Relaxed structures from a DFT study of a free-standing (010) film of 4 cation layers cut from polar orthorhombic (Pca21) ZrO2; polar axis c, with 2 × (O replaced by 2 F) on each face per 27 Å² cell

They can include metastable forms, forms that only their symmetry keeps from distorting, and reference structures, such as a clean host or a free molecule. Many lattices were held, and may come from another functional. Learned potentials proposed many of the starting structures, and made any amorphous part.

A film (8 F, 12 O and 8 Zr atoms), relaxed in r2SCAN+rVV10:
28
Lattice="5.0847 0 0 0 5.2732 0 0 0 24.3" pbc="T T F"
F 4.351 3.278 6.994
F 1.808 4.632 6.995
F 4.385 0.68 7.73
F 1.843 1.959 7.73
Zr 1.182 0.123 8.599
Zr 3.725 2.516 8.599
O 5.034 3.916 9.583
O 2.491 3.997 9.583
O 2.448 1.245 9.981
O 4.991 1.394 9.98
Zr 1.21 2.779 10.964
Zr 3.753 5.134 10.964
O 3.022 3.392 11.997
O 0.48 4.521 11.997
O 3.076 0.776 12.636
O 0.534 1.864 12.636
Zr 1.325 0.103 13.645
Zr 3.868 2.537 13.645
O 0.272 3.625 14.682
O 2.814 4.287 14.681
O 5.06 1.007 15.002
O 2.518 1.633 15.002
Zr 3.604 0.069 16.2
Zr 1.061 2.569 16.201
F 2.573 3.631 17.142
F 0.031 4.28 17.143
F 2.086 0.923 17.305
F 4.628 1.715 17.306

A film (8 F, 12 O and 8 Zr atoms), relaxed in r2SCAN+rVV10:
28
Lattice="5.0847 0 0 0 5.2732 0 0 0 24.2" pbc="T T F"
F 2.213 3.632 7.021
F 4.755 4.211 7.021
F 2.544 1.138 7.413
F 0.001 1.432 7.413
Zr 3.689 2.771 8.211
Zr 1.146 5.072 8.211
O 0.381 3.349 9.25
O 2.923 4.494 9.25
O 0.47 0.668 9.91
O 3.013 1.901 9.91
Zr 3.716 0.112 10.908
Zr 1.174 2.457 10.908
O 2.455 3.801 11.932
O 4.997 4.041 11.931
O 2.455 1.164 12.269
O 4.997 1.405 12.269
Zr 3.716 2.749 13.292
Zr 1.174 5.094 13.292
O 0.47 3.305 14.291
O 3.012 4.537 14.291
O 0.381 0.713 14.95
O 2.923 1.857 14.95
Zr 3.689 0.135 15.989
Zr 1.147 2.435 15.989
F 2.546 3.773 16.788
F 0.003 4.07 16.787
F 2.214 0.995 17.179
F 4.756 1.575 17.179
